Relaxed structures from a DFT study of interstitial H in a stack of monoclinic HfO2(010) between Pt(111) electrodes

They can include metastable forms and reference structures, such as a clean host or a free molecule. Learned potentials proposed many of the starting structures, and made any amorphous part.

A periodic cell (HHf56O112Pt80), relaxed in r2SCAN:
249
Lattice="10.9768 0 0 3.1423 9.7328 0 -0.1696 0.1661 30.4492" pbc="T T T"
Pt 6.249 4.575 0.001
Pt 11.861 4.733 0.005
Pt 6.663 9.628 0.015
Pt 9.347 9.59 0.044
Pt 7.565 2.162 0.068
Pt 10.303 2.286 0.058
Pt 9.07 4.771 0.067
Pt 5.158 7.114 0.104
Pt 10.574 7.212 0.06
Pt 12.007 9.546 0.09
Pt 3.811 9.636 0.119
Pt 2.359 7.153 0.197
Pt 4.941 3.84 2.242
Pt 2.198 3.886 2.241
Pt 3.485 1.442 2.261
Pt 0.742 1.485 2.325
Pt 7.703 3.842 2.33
Pt 10.445 3.887 2.348
Pt 3.716 6.271 2.313
Pt 6.46 6.275 2.279
Pt 5.168 8.777 2.313
Pt 6.188 1.419 2.379
Pt 8.964 1.432 2.437
Pt 9.185 6.296 2.377
Pt 11.923 6.321 2.407
Pt 7.917 8.725 2.373
Pt 13.395 8.745 2.443
Pt 10.643 8.752 2.466
Pt 3.573 2.996 4.513
Pt 5.067 5.425 4.537
Pt 2.107 0.572 4.614
Pt 4.842 0.558 4.647
Pt 6.332 2.983 4.589
Pt 11.813 3.01 4.62
Pt 2.335 5.434 4.595
Pt 7.816 5.453 4.595
Pt 3.792 7.87 4.649
Pt 6.521 7.87 4.576
Pt 10.349 0.582 4.702
Pt 9.081 3.026 4.675
Pt 10.56 5.451 4.694
Pt 9.294 7.884 4.672
Pt 12.051 7.88 4.728
Pt 7.612 0.582 4.75
Pt 4.933 2.131 6.837
Pt 3.694 4.597 6.792
Pt 6.488 4.611 6.78
Pt 5.18 7.028 6.838
Pt 2.211 2.131 6.877
Pt 11.922 4.601 6.91
Pt 7.965 7.008 6.886
Pt 3.868 9.427 6.947
Pt 6.609 9.389 6.915
Pt 7.739 2.201 6.975
Pt 10.453 2.166 6.979
Pt 9.197 4.595 6.99
Pt 2.451 7.015 7.011
Pt 10.667 7.038 6.993
Pt 9.353 9.449 6.999
Pt 12.121 9.444 7.047
Pt 5.137 3.822 8.97
Pt 3.541 1.219 9.136
Pt 6.317 1.39 9.128
Pt 2.395 3.801 9.072
Pt 6.531 6.195 9.102
Pt 0.764 1.22 9.164
Pt 3.811 6.255 9.243
Pt 9.042 1.353 9.35
Pt 12.059 6.2 9.323
Pt 7.912 8.465 9.28
Pt 10.681 8.593 9.303
Pt 10.631 3.822 9.422
Pt 7.927 3.948 9.357
Pt 5.179 8.572 9.392
Pt 9.385 6.202 9.54
Pt 13.439 8.581 9.498
H 9.135 1.242 10.933
O 6.372 1.791 11.095
O 2.45 3.669 11.095
O 3.573 0.946 11.158
O 0.847 1.233 11.195
O 4.368 5.999 11.218
O 7.53 4.39 11.422
O 7.776 8.017 11.416
O 10.321 8.869 11.381
Hf 11.563 3.098 11.764
Hf 6.342 6.178 11.82
Hf 12.359 8.81 11.944
Hf 5.333 0.301 11.98
Hf 9.576 7.013 12.221
Hf 5.229 9.694 12.234
Hf 7.9 2.577 12.256
Hf 3.496 4.661 12.482
O 11.673 7.159 12.744
O 9.938 2.514 12.855
O 5.488 4.814 13.081
O 3.067 9.042 13.181
O 8.544 0.46 13.348
O 5.446 7.775 13.262
O 3.772 0.147 13.393
O 1.467 4.128 13.375
O 7.777 6.486 13.4
O 6.208 1.642 13.464
O 10.065 5.447 13.478
O 1.408 1.391 13.6
O 3.846 3.024 13.636
O 9.248 8.616 13.62
O 2.999 6.108 13.754
O 7.752 3.543 13.977
Hf 10.391 1.082 14.346
Hf 11.943 5.872 14.408
Hf 7.282 8.263 14.511
Hf 5.7 3.42 14.567
Hf 3.853 7.602 14.805
Hf 7.007 0.305 14.935
Hf 2.301 2.715 14.937
Hf 8.577 5.139 14.931
O 12.775 7.495 15.427
O 11.195 2.572 15.525
O 6.519 5.003 15.623
O 8.187 9.759 15.692
O 8.891 0.854 15.886
O 5.737 8.118 15.901
O 3.414 9.387 15.911
O 1.84 4.504 15.991
O 10.481 5.695 15.963
O 8.127 6.925 16.038
O 6.539 2.036 16.085
O 4.206 3.256 16.078
O 10.483 8.595 16.343
O 2.616 1.296 16.35
O 4.134 6.244 16.36
O 8.882 3.8 16.455
Hf 10.908 3.901 17.049
Hf 12.485 8.771 16.986
Hf 4.635 1.435 17.095
Hf 6.178 6.34 17.073
Hf 8.088 2.253 17.52
Hf 3.367 4.685 17.49
Hf 9.665 7.102 17.497
Hf 4.923 9.525 17.465
O 11.705 7.226 18.111
O 10.111 2.36 18.153
O 5.374 4.832 18.191
O 6.935 9.656 18.18
O 1.469 4.09 18.514
O 7.732 6.528 18.545
O 3.036 8.958 18.473
O 8.514 0.433 18.576
O 6.159 1.656 18.583
O 3.811 2.871 18.636
O 10.096 5.315 18.618
O 5.368 7.744 18.596
O 1.474 1.144 18.956
O 7.735 3.586 19.001
O 3.038 6.022 18.994
O 9.337 8.448 18.99
Hf 10.424 1 19.626
Hf 11.991 5.892 19.633
Hf 5.707 3.461 19.661
Hf 7.294 8.315 19.655
Hf 6.98 0.266 20.08
Hf 2.281 2.67 20.073
Hf 8.552 5.131 20.096
Hf 3.842 7.558 20.07
O 11.238 2.527 20.735
O 12.777 7.447 20.727
O 4.958 0.119 20.753
O 6.528 4.983 20.771
O 8.882 0.827 21.093
O 4.186 3.269 21.13
O 10.457 5.726 21.122
O 5.76 8.128 21.108
O 1.817 4.477 21.173
O 8.105 6.915 21.227
O 3.411 9.355 21.176
O 6.519 2.042 21.26
O 8.897 3.737 21.528
O 2.637 1.316 21.562
O 4.17 6.206 21.55
O 10.423 8.667 21.609
Hf 10.887 3.895 22.203
Hf 6.187 6.351 22.241
Hf 12.467 8.79 22.23
Hf 4.645 1.471 22.263
Hf 3.345 4.658 22.637
Hf 8.068 2.221 22.696
Hf 9.652 7.137 22.689
Hf 4.948 9.529 22.66
O 10.096 2.371 23.336
O 5.337 4.845 23.363
O 11.675 7.255 23.357
O 7.013 9.653 23.367
O 3.797 2.878 23.729
O 1.437 4.075 23.706
O 10.072 5.307 23.714
O 7.741 6.603 23.744
O 5.379 7.734 23.732
O 3.031 8.926 23.675
O 8.498 0.436 23.771
O 6.169 1.628 23.857
O 7.676 3.673 24.014
O 2.981 6.018 24.108
O 1.51 1.129 24.15
O 9.416 8.398 24.341
Hf 10.432 0.993 24.792
Hf 5.677 3.464 24.8
Hf 11.959 5.85 24.782
Hf 7.353 8.373 24.875
Hf 8.512 5.165 25.169
Hf 3.885 7.487 25.187
Hf 2.307 2.691 25.284
Hf 7.046 0.241 25.449
O 6.555 4.969 25.873
O 11.282 2.432 25.965
O 12.859 7.194 26.141
O 8.175 9.831 26.061
O 8.931 0.714 26.211
O 4.204 3.131 26.216
O 10.354 5.686 26.185
O 5.757 8.123 26.193
O 3.422 9.221 26.242
O 8.912 3.555 26.33
O 1.747 4.428 26.37
O 4.245 6.041 26.639
O 8.082 6.896 26.603
O 6.558 2.024 26.727
O 2.603 1.344 26.782
O 10.593 8.531 27.082
Hf 10.696 3.799 27.331
Hf 6.195 6.306 27.422
Hf 4.564 1.528 27.466
Hf 12.668 8.955 27.475
Hf 4.992 9.433 27.744
Hf 2.617 5.642 27.807
Hf 9.789 6.831 27.919
Hf 7.767 3.171 27.998
O 6.316 4.567 28.405
O 8.943 4.959 28.388
O 11.494 5.441 28.382
O 9.702 2.48 28.495
O 6.899 9.623 28.452
O 2.206 7.39 28.627
O 5.038 7.535 28.556
O 3.223 9.864 28.575
Pt 4.702 2.381 30.123
Pt 3.396 4.777 30.193
Pt 1.967 2.458 30.322
Pt 7.732 7.337 30.391

A periodic cell (HHf56O112Pt80), relaxed in r2SCAN:
249
Lattice="10.9768 0 0 3.1423 9.7328 0 -0.1696 0.1661 30.4492" pbc="T T T"
Pt 6.245 4.582 -0.001
Pt 11.86 4.741 0.005
Pt 6.656 9.633 0.013
Pt 7.563 2.17 0.069
Pt 10.305 2.294 0.059
Pt 9.067 4.778 0.066
Pt 5.147 7.12 0.105
Pt 10.566 7.218 0.061
Pt 3.806 9.642 0.114
Pt 9.342 9.597 0.051
Pt 12.002 9.553 0.103
Pt 2.351 7.16 0.2
Pt 2.188 3.896 2.239
Pt 4.931 3.85 2.239
Pt 0.733 1.498 2.318
Pt 3.477 1.452 2.257
Pt 7.694 3.855 2.329
Pt 10.433 3.898 2.349
Pt 3.708 6.286 2.315
Pt 6.451 6.286 2.28
Pt 5.162 8.788 2.31
Pt 6.179 1.431 2.376
Pt 8.953 1.442 2.446
Pt 9.176 6.309 2.379
Pt 11.914 6.335 2.415
Pt 7.911 8.736 2.377
Pt 13.389 8.759 2.447
Pt 10.637 8.763 2.477
Pt 3.565 3.006 4.509
Pt 5.058 5.436 4.535
Pt 2.1 0.586 4.605
Pt 6.317 2.988 4.584
Pt 11.805 3.023 4.615
Pt 2.326 5.448 4.595
Pt 7.805 5.461 4.593
Pt 3.785 7.884 4.649
Pt 6.514 7.883 4.579
Pt 4.833 0.565 4.65
Pt 10.337 0.595 4.706
Pt 9.066 3.035 4.678
Pt 10.55 5.461 4.692
Pt 9.289 7.896 4.681
Pt 12.044 7.897 4.743
Pt 7.6 0.594 4.767
Pt 4.934 2.129 6.838
Pt 3.686 4.594 6.782
Pt 6.478 4.601 6.775
Pt 5.175 7.028 6.832
Pt 2.21 2.137 6.869
Pt 11.909 4.603 6.911
Pt 7.961 7.012 6.882
Pt 3.858 9.445 6.934
Pt 6.601 9.389 6.929
Pt 7.75 2.202 6.988
Pt 10.443 2.17 6.979
Pt 9.19 4.597 6.982
Pt 2.44 7.022 7.005
Pt 10.656 7.05 6.998
Pt 9.356 9.463 7.015
Pt 12.12 9.46 7.095
Pt 5.128 3.8 8.975
Pt 3.582 1.241 9.139
Pt 6.375 1.412 9.149
Pt 2.369 3.79 9.069
Pt 6.546 6.18 9.083
Pt 0.752 1.28 9.16
Pt 3.813 6.194 9.197
Pt 12.039 6.196 9.29
Pt 7.926 8.466 9.276
Pt 5.197 8.591 9.338
Pt 10.713 8.648 9.333
Pt 10.59 3.802 9.432
Pt 7.906 3.909 9.36
Pt 9.378 6.197 9.528
Pt 13.427 8.609 9.496
Pt 9.058 1.369 9.555
H 3.899 8.438 10.468
O 6.348 1.801 11.114
O 2.441 3.689 11.089
O 3.579 0.933 11.163
O 0.892 1.244 11.195
O 4.385 5.976 11.19
O 7.533 4.38 11.417
O 7.767 8.003 11.418
O 10.293 8.871 11.4
Hf 11.556 3.098 11.76
Hf 6.357 6.157 11.807
Hf 12.338 8.851 11.949
Hf 5.332 0.293 11.991
Hf 7.926 2.545 12.225
Hf 9.574 7.005 12.217
Hf 5.247 9.716 12.276
Hf 3.503 4.662 12.476
O 11.669 7.176 12.739
O 9.956 2.488 12.855
O 5.49 4.82 13.086
O 3.057 9.052 13.183
O 8.533 0.48 13.34
O 5.447 7.782 13.265
O 3.787 0.149 13.415
O 1.472 4.122 13.377
O 7.779 6.473 13.398
O 6.205 1.625 13.472
O 10.073 5.436 13.463
O 1.421 1.378 13.627
O 3.851 3.024 13.627
O 9.249 8.601 13.632
O 3 6.114 13.736
O 7.763 3.531 13.951
Hf 10.395 1.08 14.357
Hf 11.945 5.873 14.395
Hf 7.289 8.247 14.516
Hf 5.713 3.41 14.552
Hf 3.856 7.598 14.804
Hf 7.003 0.299 14.941
Hf 2.314 2.721 14.942
Hf 8.582 5.122 14.92
O 12.781 7.488 15.427
O 11.205 2.569 15.53
O 6.532 4.986 15.622
O 8.192 9.745 15.705
O 8.894 0.843 15.883
O 5.743 8.111 15.904
O 3.42 9.379 15.915
O 1.847 4.507 15.991
O 10.485 5.688 15.953
O 8.132 6.912 16.035
O 6.544 2.03 16.085
O 4.213 3.251 16.071
O 10.49 8.585 16.344
O 2.622 1.294 16.353
O 8.889 3.788 16.448
O 4.143 6.234 16.352
Hf 10.914 3.899 17.047
Hf 12.49 8.762 16.987
Hf 4.639 1.431 17.095
Hf 6.185 6.329 17.068
Hf 8.093 2.248 17.52
Hf 3.373 4.68 17.488
Hf 9.668 7.094 17.493
Hf 4.929 9.52 17.466
O 11.71 7.217 18.109
O 10.116 2.356 18.152
O 5.379 4.825 18.189
O 6.939 9.654 18.184
O 1.475 4.085 18.513
O 7.737 6.522 18.543
O 3.041 8.952 18.474
O 8.519 0.427 18.574
O 6.164 1.651 18.584
O 3.816 2.868 18.634
O 10.1 5.309 18.615
O 5.374 7.737 18.595
O 1.478 1.139 18.956
O 7.739 3.582 18.998
O 3.043 6.017 18.991
O 9.342 8.441 18.987
Hf 10.428 0.996 19.625
Hf 11.996 5.886 19.633
Hf 5.712 3.456 19.661
Hf 7.298 8.309 19.653
Hf 6.983 0.26 20.078
Hf 2.285 2.665 20.072
Hf 8.556 5.126 20.094
Hf 3.847 7.553 20.068
O 11.242 2.522 20.734
O 12.782 7.441 20.726
O 6.532 4.978 20.77
O 8.105 9.844 20.754
O 8.886 0.822 21.091
O 4.19 3.264 21.129
O 10.46 5.721 21.12
O 5.764 8.123 21.108
O 1.822 4.472 21.173
O 8.109 6.909 21.226
O 3.415 9.35 21.176
O 6.523 2.036 21.259
O 8.901 3.732 21.527
O 4.175 6.201 21.549
O 2.641 1.311 21.561
O 10.428 8.661 21.607
Hf 10.891 3.891 22.201
Hf 6.191 6.347 22.239
Hf 12.471 8.786 22.229
Hf 4.649 1.466 22.262
Hf 3.348 4.654 22.636
Hf 8.071 2.217 22.695
Hf 9.656 7.133 22.689
Hf 4.951 9.525 22.659
O 10.098 2.368 23.335
O 5.341 4.841 23.363
O 11.678 7.251 23.357
O 7.016 9.649 23.367
O 3.8 2.874 23.728
O 1.439 4.071 23.705
O 10.075 5.303 23.713
O 7.744 6.599 23.744
O 5.383 7.73 23.731
O 3.034 8.921 23.674
O 8.501 0.432 23.769
O 6.172 1.624 23.857
O 7.679 3.67 24.013
O 1.512 1.126 24.148
O 2.984 6.014 24.107
O 9.418 8.395 24.34
Hf 10.435 0.99 24.79
Hf 5.68 3.461 24.8
Hf 11.961 5.845 24.781
Hf 7.355 8.369 24.875
Hf 8.515 5.161 25.169
Hf 3.888 7.483 25.186
Hf 2.309 2.688 25.283
Hf 7.047 0.239 25.447
O 6.558 4.965 25.875
O 11.284 2.428 25.965
O 12.861 7.189 26.142
O 8.177 9.828 26.061
O 8.932 0.712 26.209
O 4.205 3.127 26.215
O 10.357 5.682 26.185
O 5.758 8.121 26.194
O 3.423 9.217 26.239
O 8.915 3.552 26.33
O 1.749 4.425 26.371
O 4.246 6.038 26.639
O 8.084 6.894 26.601
O 6.559 2.022 26.726
O 2.605 1.339 26.778
O 10.595 8.529 27.08
Hf 10.697 3.794 27.331
Hf 6.196 6.306 27.422
Hf 4.564 1.525 27.465
Hf 12.669 8.95 27.468
Hf 4.991 9.432 27.745
Hf 2.616 5.643 27.806
Hf 9.791 6.829 27.919
Hf 7.765 3.173 27.997
O 6.312 4.567 28.406
O 8.939 4.961 28.386
O 11.493 5.437 28.384
O 9.698 2.482 28.497
O 6.898 9.621 28.453
O 2.198 7.39 28.63
O 5.033 7.534 28.555
O 3.219 9.864 28.571
Pt 4.7 2.386 30.122
Pt 3.394 4.784 30.196
Pt 1.965 2.467 30.313
Pt 7.724 7.341 30.393

A periodic cell (HHf56O112Pt80), relaxed in r2SCAN:
249
Lattice="10.9768 0 0 3.1423 9.7328 0 -0.1696 0.1661 30.4492" pbc="T T T"
Pt 10.306 2.294 0.045
Pt 6.663 9.636 0.01
Pt 9.347 9.6 0.039
Pt 7.566 2.172 0.061
Pt 9.072 4.778 0.056
Pt 5.158 7.124 0.099
Pt 10.576 7.222 0.05
Pt 3.811 9.645 0.107
Pt 12.008 9.554 0.08
Pt 2.361 7.162 0.192
Pt 2.202 3.904 2.231
Pt 4.943 3.86 2.234
Pt 0.743 1.502 2.308
Pt 3.487 1.462 2.256
Pt 7.706 3.862 2.32
Pt 10.448 3.909 2.329
Pt 3.719 6.292 2.311
Pt 6.463 6.294 2.272
Pt 5.17 8.794 2.305
Pt 6.189 1.437 2.373
Pt 8.965 1.449 2.425
Pt 9.188 6.319 2.366
Pt 11.928 6.344 2.409
Pt 7.919 8.744 2.368
Pt 13.397 8.764 2.437
Pt 10.646 8.771 2.458
Pt 3.586 3.029 4.507
Pt 5.074 5.456 4.534
Pt 2.112 0.602 4.601
Pt 4.848 0.586 4.644
Pt 6.337 3.014 4.578
Pt 11.828 3.049 4.593
Pt 2.345 5.47 4.596
Pt 7.819 5.481 4.583
Pt 3.793 7.897 4.649
Pt 6.523 7.898 4.569
Pt 7.616 0.615 4.739
Pt 10.356 0.612 4.684
Pt 9.088 3.059 4.654
Pt 10.566 5.481 4.681
Pt 9.298 7.911 4.664
Pt 12.056 7.91 4.732
Pt 4.956 2.166 6.833
Pt 3.704 4.644 6.789
Pt 6.494 4.638 6.776
Pt 5.182 7.063 6.835
Pt 2.239 2.175 6.853
Pt 10.483 2.219 6.932
Pt 11.936 4.647 6.9
Pt 7.963 7.037 6.878
Pt 6.617 9.421 6.909
Pt 3.873 9.471 6.935
Pt 7.769 2.237 6.962
Pt 9.207 4.635 6.968
Pt 2.454 7.071 7.042
Pt 10.667 7.072 6.986
Pt 9.363 9.481 6.986
Pt 12.126 9.489 7.038
Pt 5.135 3.846 8.971
Pt 0.841 1.311 9.125
Pt 3.59 1.262 9.13
Pt 6.363 1.425 9.12
Pt 2.398 3.845 9.061
Pt 6.521 6.219 9.095
Pt 7.906 3.962 9.344
Pt 12.039 6.227 9.327
Pt 3.798 6.293 9.257
Pt 7.903 8.486 9.27
Pt 10.665 8.623 9.287
Pt 9.073 1.47 9.363
Pt 10.616 3.857 9.404
Pt 5.178 8.608 9.367
Pt 9.367 6.223 9.524
Pt 13.428 8.619 9.523
H 9.895 0.409 10.363
O 6.403 1.77 11.094
O 2.442 3.709 11.079
O 3.612 0.955 11.152
O 0.93 1.282 11.178
O 4.364 6.007 11.224
O 7.545 4.396 11.414
O 7.769 8.004 11.419
O 10.321 8.839 11.382
Hf 11.551 3.126 11.73
Hf 6.338 6.175 11.815
Hf 5.356 0.281 11.976
Hf 12.339 8.75 11.998
Hf 7.929 2.57 12.221
Hf 9.558 6.979 12.218
Hf 5.261 9.702 12.218
Hf 3.502 4.651 12.48
O 9.951 2.455 12.808
O 11.656 7.098 12.753
O 5.494 4.796 13.069
O 3.057 9.012 13.186
O 8.541 0.435 13.334
O 5.451 7.77 13.255
O 3.794 0.134 13.383
O 1.467 4.098 13.37
O 7.775 6.467 13.399
O 6.214 1.619 13.459
O 10.056 5.4 13.469
O 1.421 1.329 13.63
O 3.848 3.006 13.624
O 9.257 8.588 13.622
O 2.997 6.087 13.756
O 7.763 3.52 13.954
Hf 10.398 1.059 14.34
Hf 11.94 5.833 14.418
Hf 5.706 3.396 14.55
Hf 7.284 8.248 14.505
Hf 3.855 7.589 14.797
Hf 7.006 0.288 14.931
Hf 2.304 2.689 14.927
Hf 8.573 5.115 14.926
O 12.771 7.473 15.421
O 11.19 2.561 15.508
O 6.52 4.979 15.613
O 8.186 9.744 15.688
O 8.891 0.834 15.875
O 5.738 8.103 15.895
O 3.412 9.366 15.911
O 1.839 4.482 15.986
O 10.478 5.675 15.959
O 8.125 6.906 16.033
O 6.541 2.02 16.078
O 4.208 3.238 16.065
O 10.481 8.579 16.342
O 2.614 1.284 16.354
O 8.881 3.78 16.45
O 4.136 6.228 16.353
Hf 10.907 3.88 17.045
Hf 12.484 8.752 16.98
Hf 4.635 1.422 17.09
Hf 6.179 6.322 17.063
Hf 8.086 2.235 17.515
Hf 3.369 4.668 17.482
Hf 9.663 7.086 17.493
Hf 4.923 9.508 17.462
O 10.113 2.34 18.143
O 11.704 7.208 18.104
O 5.376 4.815 18.182
O 6.936 9.641 18.175
O 1.47 4.075 18.508
O 7.732 6.513 18.539
O 3.035 8.942 18.469
O 8.514 0.416 18.57
O 6.16 1.642 18.577
O 3.813 2.857 18.63
O 10.096 5.297 18.611
O 5.369 7.727 18.589
O 1.475 1.128 18.953
O 7.737 3.57 18.996
O 3.04 6.006 18.987
O 9.338 8.433 18.986
Hf 10.425 0.985 19.622
Hf 11.992 5.878 19.627
Hf 7.294 8.301 19.649
Hf 5.709 3.448 19.656
Hf 6.979 0.253 20.075
Hf 2.281 2.657 20.067
Hf 8.552 5.118 20.089
Hf 3.842 7.544 20.062
O 11.237 2.516 20.727
O 12.778 7.434 20.72
O 8.1 9.839 20.748
O 6.527 4.972 20.764
O 8.882 0.816 21.087
O 4.187 3.258 21.123
O 10.457 5.716 21.115
O 5.76 8.117 21.102
O 1.818 4.464 21.167
O 8.105 6.903 21.221
O 3.411 9.343 21.171
O 6.52 2.03 21.254
O 8.897 3.726 21.523
O 4.17 6.195 21.545
O 2.637 1.306 21.557
O 10.424 8.656 21.603
Hf 10.887 3.885 22.197
Hf 6.188 6.341 22.235
Hf 12.468 8.78 22.224
Hf 4.645 1.461 22.257
Hf 3.345 4.649 22.632
Hf 8.068 2.212 22.691
Hf 9.652 7.128 22.683
Hf 4.947 9.519 22.655
O 10.095 2.363 23.329
O 5.337 4.836 23.357
O 11.675 7.246 23.351
O 7.013 9.645 23.362
O 3.798 2.869 23.723
O 1.437 4.067 23.699
O 10.072 5.298 23.707
O 7.741 6.596 23.738
O 5.379 7.725 23.726
O 3.031 8.917 23.67
O 8.499 0.427 23.764
O 6.17 1.62 23.851
O 7.676 3.666 24.007
O 1.509 1.121 24.143
O 2.982 6.01 24.102
O 9.416 8.391 24.334
Hf 10.432 0.986 24.787
Hf 5.678 3.457 24.795
Hf 11.959 5.842 24.777
Hf 7.353 8.366 24.87
Hf 8.512 5.159 25.162
Hf 3.884 7.48 25.182
Hf 2.307 2.685 25.277
Hf 7.045 0.235 25.442
O 6.556 4.962 25.868
O 11.281 2.426 25.959
O 12.858 7.187 26.136
O 8.175 9.826 26.055
O 8.93 0.71 26.205
O 4.203 3.127 26.209
O 10.354 5.682 26.178
O 5.755 8.12 26.187
O 3.42 9.215 26.235
O 8.914 3.549 26.321
O 1.746 4.422 26.365
O 4.245 6.036 26.635
O 8.081 6.893 26.593
O 6.557 2.021 26.717
O 2.604 1.338 26.772
O 10.592 8.527 27.074
Hf 10.696 3.795 27.323
Hf 6.195 6.304 27.416
Hf 4.563 1.525 27.459
Hf 12.666 8.952 27.47
Hf 4.99 9.431 27.738
Hf 2.616 5.64 27.801
Hf 9.787 6.829 27.913
Hf 7.765 3.17 27.988
O 6.314 4.566 28.398
O 8.94 4.958 28.376
O 11.493 5.44 28.375
O 6.897 9.624 28.448
O 9.699 2.479 28.485
O 5.038 7.535 28.549
O 2.208 7.389 28.622
O 3.221 9.865 28.565
Pt 4.703 2.389 30.116
Pt 3.399 4.785 30.191
Pt 1.968 2.466 30.309
Pt 6.082 4.752 30.441
Pt 11.692 4.907 30.444
Pt 7.734 7.345 30.378
